Relaxed structures from a DFT study of a neutral Al atom on Si's site in H-covered 4H-SiC(000-1)

They can include metastable forms and reference structures, such as a clean host or a free molecule. Learned potentials proposed many of the starting structures, and made any amorphous part.

A slab (AlC60H24Si59), relaxed in r2SCAN+rVV10 with the first 36 atoms held:
144
Lattice="10.6518 0 0 -5.3259 9.2247 0 0 0 25" pbc="T T F"
H 1.775 0 6
H 7.101 0 6
H -0.888 1.538 6
H 4.438 1.538 6
H 1.775 3.075 6
H 7.101 3.075 6
H -0.888 4.612 6
H 4.438 4.612 6
H -3.551 6.15 6
H 1.775 6.15 6
H -0.888 7.687 6
H 4.438 7.687 6
Si 1.775 0 7.49
Si 7.101 0 7.49
Si -0.888 1.538 7.49
Si 4.438 1.538 7.49
Si 1.775 3.075 7.49
Si 7.101 3.075 7.49
Si -0.888 4.612 7.49
Si 4.438 4.612 7.49
Si -3.551 6.15 7.49
Si 1.775 6.15 7.49
Si -0.888 7.687 7.49
Si 4.438 7.687 7.49
C 3.551 0 8.117
C 8.877 0 8.117
C 0.888 1.538 8.117
C 6.213 1.538 8.117
C -1.775 3.075 8.117
C 3.551 3.075 8.117
C 0.888 4.612 8.117
C 6.213 4.612 8.117
C -1.775 6.15 8.117
C 3.551 6.15 8.117
C -4.438 7.687 8.117
C 0.888 7.687 8.117
Si 3.551 0 10.001
Si 8.877 0.001 10.001
Si 0.889 1.538 10.001
Si 6.214 1.538 10.001
Si -1.774 3.075 10.001
Si 3.551 3.076 10.001
Si 0.888 4.613 10.001
Si 6.214 4.612 10.001
Si -1.775 6.15 10.001
Si 3.551 6.151 10.001
Si -4.438 7.687 10.001
Si 0.888 7.688 10.001
C 0.001 0 10.629
C 5.326 0 10.628
C 2.663 1.537 10.628
C 7.991 1.537 10.626
C 0 3.075 10.629
C 5.326 3.075 10.628
C -2.663 4.612 10.629
C 2.662 4.614 10.626
C 5.326 6.149 10.629
C 0 6.15 10.629
C -2.664 7.686 10.626
C 2.663 7.688 10.63
Si 0 0 12.521
Si 5.324 0.001 12.52
Si 2.664 1.537 12.52
Si 7.988 1.536 12.516
Si 0 3.074 12.521
Si 5.324 3.071 12.52
Si 2.662 4.611 12.516
Si 7.987 4.611 12.521
Si 0 6.15 12.521
Si 5.325 6.147 12.521
Si -2.664 7.686 12.516
Si 2.662 7.687 12.521
C 6.221 1.538 13.149
C 3.547 3.081 13.149
C -1.778 9.219 13.149
C 8.877 0.001 13.153
C 0.889 1.538 13.157
C -1.775 3.075 13.154
C 0.888 4.613 13.153
C 6.213 4.611 13.157
C 3.55 6.15 13.154
C -1.776 6.151 13.153
C -4.437 7.687 13.153
C 0.887 7.689 13.157
Si 3.557 0.011 15.04
Si 0.891 1.535 15.044
Si 6.194 1.531 15.041
Si 3.555 3.055 15.041
Si 8.869 3.069 15.038
Si 0.889 4.607 15.038
Si 6.208 4.603 15.044
Si 3.549 6.141 15.038
Si -1.778 6.15 15.037
Si -4.437 7.685 15.037
Si 0.884 7.689 15.044
Si 3.545 9.223 15.038
C 4.438 1.537 15.626
C 1.778 -0.001 15.676
C 7.102 0.003 15.676
C -0.887 1.538 15.668
C 1.777 3.077 15.676
C 7.1 3.071 15.677
C -0.889 4.612 15.662
C 4.435 4.609 15.677
C 7.1 6.148 15.667
C 1.775 6.151 15.668
C -0.889 7.689 15.675
C 4.439 7.687 15.662
Si -0.885 4.621 17.549
Si 4.444 7.694 17.549
Si 1.784 0 17.573
Si 7.118 0.02 17.575
Si -0.878 1.545 17.559
Al 4.446 1.55 17.633
Si 1.784 3.1 17.576
Si 7.109 3.069 17.575
Si 4.429 4.616 17.575
Si -3.549 6.152 17.558
Si 1.777 6.162 17.559
Si -0.892 7.695 17.573
C 0.891 1.543 18.159
C 6.314 1.535 18.227
C -1.76 3.084 18.152
C 3.498 3.161 18.227
C 0.869 4.631 18.151
C 6.213 4.612 18.159
C -1.78 6.135 18.153
C 3.551 6.167 18.152
C 0.891 7.693 18.159
C 6.203 7.676 18.153
C -1.827 9.135 18.23
C 3.576 9.218 18.151
H 0.889 1.541 19.26
H 6.369 1.532 19.326
H -1.762 3.084 19.253
H 3.469 3.207 19.326
H 0.868 4.628 19.251
H 6.214 4.614 19.26
H -1.779 6.134 19.253
H 3.552 6.166 19.253
H 0.89 7.69 19.26
H 6.201 7.676 19.253
H -1.853 9.09 19.328
H 3.574 9.216 19.252

A slab (AlC60H24Si59), relaxed in r2SCAN+rVV10 with the first 36 atoms held:
144
Lattice="10.6518 0 0 -5.3259 9.2247 0 0 0 25" pbc="T T F"
H 1.775 0 6
H 7.101 0 6
H -0.888 1.538 6
H 4.438 1.538 6
H 1.775 3.075 6
H 7.101 3.075 6
H -0.888 4.612 6
H 4.438 4.612 6
H -3.551 6.15 6
H 1.775 6.15 6
H -0.888 7.687 6
H 4.438 7.687 6
Si 1.775 0 7.49
Si 7.101 0 7.49
Si -0.888 1.538 7.49
Si 4.438 1.538 7.49
Si 1.775 3.075 7.49
Si 7.101 3.075 7.49
Si -0.888 4.612 7.49
Si 4.438 4.612 7.49
Si -3.551 6.15 7.49
Si 1.775 6.15 7.49
Si -0.888 7.687 7.49
Si 4.438 7.687 7.49
C 3.551 0 8.117
C 8.877 0 8.117
C 0.888 1.538 8.117
C 6.213 1.538 8.117
C -1.775 3.075 8.117
C 3.551 3.075 8.117
C 0.888 4.612 8.117
C 6.213 4.612 8.117
C -1.775 6.15 8.117
C 3.551 6.15 8.117
C -4.438 7.687 8.117
C 0.888 7.687 8.117
Si 3.55 0.001 10
Si 8.877 0.001 10.002
Si 0.889 1.537 10
Si 6.216 1.54 10
Si -1.774 3.076 10.002
Si 3.552 3.077 10.005
Si 0.889 4.615 9.999
Si 6.215 4.612 10
Si -1.775 6.151 10.002
Si 3.549 6.151 10
Si -4.438 7.688 10.002
Si 0.888 7.689 10.002
C 0 -0.001 10.632
C 5.325 0.001 10.631
C 2.658 1.53 10.62
C 7.99 1.537 10.632
C 0.001 3.075 10.631
C 5.335 3.075 10.62
C -2.662 4.612 10.632
C 2.658 4.62 10.62
C 5.325 6.149 10.631
C -0.001 6.151 10.632
C -2.664 7.687 10.632
C 2.662 7.688 10.632
Si 0.001 0.001 12.523
Si 5.324 -0.001 12.524
Si 2.668 1.546 12.514
Si 7.984 1.535 12.524
Si 0 3.073 12.524
Si 5.313 3.071 12.514
Si 2.666 4.599 12.514
Si 7.984 4.609 12.523
Si 0 6.144 12.524
Si 5.323 6.145 12.524
Si -2.663 7.688 12.523
Si 2.663 7.682 12.523
C 3.551 3.076 13.08
C 3.551 0.002 13.161
C 8.877 0 13.157
C 0.889 1.539 13.161
C 6.213 1.537 13.161
C 8.875 3.075 13.16
C 0.888 4.612 13.161
C 6.213 4.612 13.161
C 3.551 6.149 13.161
C -1.776 6.15 13.157
C -4.438 7.689 13.16
C 0.888 7.686 13.16
Si 8.868 3.069 15.045
Si -1.78 6.144 15.041
Si 0.887 7.677 15.045
Si 6.212 7.685 15.045
Si 3.548 9.217 15.041
Si 0.881 1.543 15.051
Si 6.204 1.518 15.052
Al 3.544 3.064 15.05
Si 0.876 4.595 15.052
Si 6.204 4.612 15.05
Si 3.555 6.142 15.05
Si -1.768 9.222 15.051
C 1.776 0.001 15.68
C 4.483 1.461 15.715
C 9.753 1.53 15.676
C 1.687 3.076 15.715
C 7.097 3.072 15.68
C -0.904 4.618 15.675
C 4.482 4.689 15.718
C 1.775 6.144 15.68
C -3.542 6.157 15.677
C -0.888 7.674 15.676
C 4.44 7.698 15.677
C 1.789 9.213 15.676
Si 1.779 0.007 17.571
Si 7.106 0.006 17.566
Si -0.884 1.541 17.567
Si 4.45 1.532 17.571
Si 1.764 3.082 17.571
Si 7.103 3.079 17.572
Si -0.885 4.619 17.566
Si 4.448 4.63 17.575
Si -3.547 6.154 17.568
Si 1.778 6.154 17.572
Si -0.886 7.693 17.567
Si 4.44 7.693 17.568
C 8.879 0.003 18.168
C 0.886 1.536 18.181
C 6.223 1.54 18.182
C -1.771 3.078 18.164
C 3.552 3.077 18.161
C 0.885 4.622 18.182
C 6.223 4.616 18.183
C -1.774 6.154 18.168
C 3.549 6.16 18.183
C -4.437 7.69 18.165
C 0.888 7.693 18.164
C -1.776 9.223 18.181
H 8.878 0.002 19.268
H 0.877 1.517 19.281
H 6.244 1.539 19.282
H -1.768 3.077 19.264
H 3.55 3.074 19.263
H 0.873 4.64 19.282
H 6.243 4.611 19.283
H -1.774 6.152 19.268
H 3.535 6.174 19.283
H 0.886 7.695 19.264
H 6.212 7.685 19.266
H -1.788 9.205 19.281

A slab (AlC60H24Si59), relaxed in r2SCAN+rVV10 with the first 36 atoms held:
144
Lattice="10.6518 0 0 -5.3259 9.2247 0 0 0 25" pbc="T T F"
H 1.775 0 6
H 7.101 0 6
H -0.888 1.538 6
H 4.438 1.538 6
H 1.775 3.075 6
H 7.101 3.075 6
H -0.888 4.612 6
H 4.438 4.612 6
H -3.551 6.15 6
H 1.775 6.15 6
H -0.888 7.687 6
H 4.438 7.687 6
Si 1.775 0 7.49
Si 7.101 0 7.49
Si -0.888 1.538 7.49
Si 4.438 1.538 7.49
Si 1.775 3.075 7.49
Si 7.101 3.075 7.49
Si -0.888 4.612 7.49
Si 4.438 4.612 7.49
Si -3.551 6.15 7.49
Si 1.775 6.15 7.49
Si -0.888 7.687 7.49
Si 4.438 7.687 7.49
C 3.551 0 8.117
C 8.877 0 8.117
C 0.888 1.538 8.117
C 6.213 1.538 8.117
C -1.775 3.075 8.117
C 3.551 3.075 8.117
C 0.888 4.612 8.117
C 6.213 4.612 8.117
C -1.775 6.15 8.117
C 3.551 6.15 8.117
C -4.438 7.687 8.117
C 0.888 7.687 8.117
Si 3.547 0.016 9.998
Si 8.881 0.004 10.002
Si 0.904 1.542 9.998
Si 6.212 1.54 10.005
Si -1.771 3.077 10.003
Si 3.546 3.066 9.998
Si 0.89 4.612 10.005
Si 6.214 4.614 10.002
Si -1.775 6.156 10.003
Si 3.552 6.15 10.002
Si -4.434 7.694 10.005
Si 0.888 7.692 10.003
C 0 0.001 10.637
C 2.663 1.538 10.56
C 7.988 1.537 10.635
C -0.001 3.073 10.637
C 5.325 3.075 10.637
C -2.663 4.612 10.634
C 2.664 4.612 10.637
C 0 6.149 10.635
C 5.326 6.15 10.635
C -2.662 7.688 10.637
C 2.663 7.687 10.634
C -0.001 9.223 10.637
Si 10.644 0.006 12.532
Al 2.658 1.528 12.525
Si 7.98 1.532 12.527
Si -0.013 3.058 12.534
Si 5.318 3.077 12.532
Si 2.669 4.606 12.531
Si 7.985 4.607 12.525
Si 0 6.139 12.526
Si 5.325 6.149 12.526
Si -2.654 7.683 12.532
Si 2.66 7.681 12.525
Si -0.009 9.205 12.534
C 0.804 1.539 13.196
C 6.209 1.535 13.164
C 3.594 3.15 13.198
C 8.859 3.079 13.165
C 0.887 4.607 13.164
C 6.221 4.622 13.165
C -1.773 6.137 13.165
C 3.555 6.161 13.165
C -4.437 7.69 13.164
C 0.9 7.674 13.165
C -1.732 9.153 13.196
C 3.539 9.22 13.165
Si 0.871 1.531 15.043
Si 6.206 1.531 15.047
Si 3.553 3.079 15.045
Si 8.869 3.067 15.05
Si 0.886 4.603 15.048
Si -1.775 6.143 15.05
Si 0.885 7.677 15.05
Si 6.213 7.686 15.047
Si -1.772 9.207 15.043
Si 6.21 4.61 15.05
Si 3.551 6.145 15.05
Si 3.545 9.221 15.05
C 4.435 1.533 15.681
C 9.75 1.534 15.698
C 1.773 3.07 15.681
C 7.095 3.072 15.683
C -0.89 4.605 15.682
C 4.441 4.618 15.699
C 1.776 6.143 15.683
C 7.101 6.148 15.682
C -0.884 7.674 15.698
C 4.436 7.686 15.683
C -3.552 9.222 15.68
C 1.77 9.219 15.682
Si 4.437 1.535 17.569
Si 9.759 1.536 17.582
Si 1.774 3.072 17.57
Si 7.099 3.074 17.574
Si -0.889 4.609 17.574
Si 4.439 4.614 17.583
Si -3.551 6.149 17.574
Si 1.775 6.147 17.574
Si -0.886 7.682 17.582
Si 4.438 7.687 17.574
Si -3.551 9.224 17.568
Si 1.773 9.222 17.574
C 0.886 1.535 18.171
C 6.211 1.535 18.17
C 3.549 3.073 18.172
C 8.873 3.075 18.176
C 0.887 4.609 18.17
C 6.215 4.611 18.177
C -1.777 6.145 18.176
C 3.549 6.15 18.177
C 0.889 7.684 18.176
C 6.213 7.686 18.17
C -1.777 9.222 18.171
C 3.547 9.221 18.176
H 3.545 0.002 19.272
H 0.892 1.534 19.272
H 6.211 1.534 19.271
H 3.545 3.065 19.272
H 8.868 3.083 19.277
H 0.886 4.608 19.271
H 6.224 4.61 19.277
H -1.782 6.136 19.277
H 3.543 6.157 19.278
H 0.899 7.684 19.277
H 6.213 7.686 19.27
H 3.542 9.212 19.277
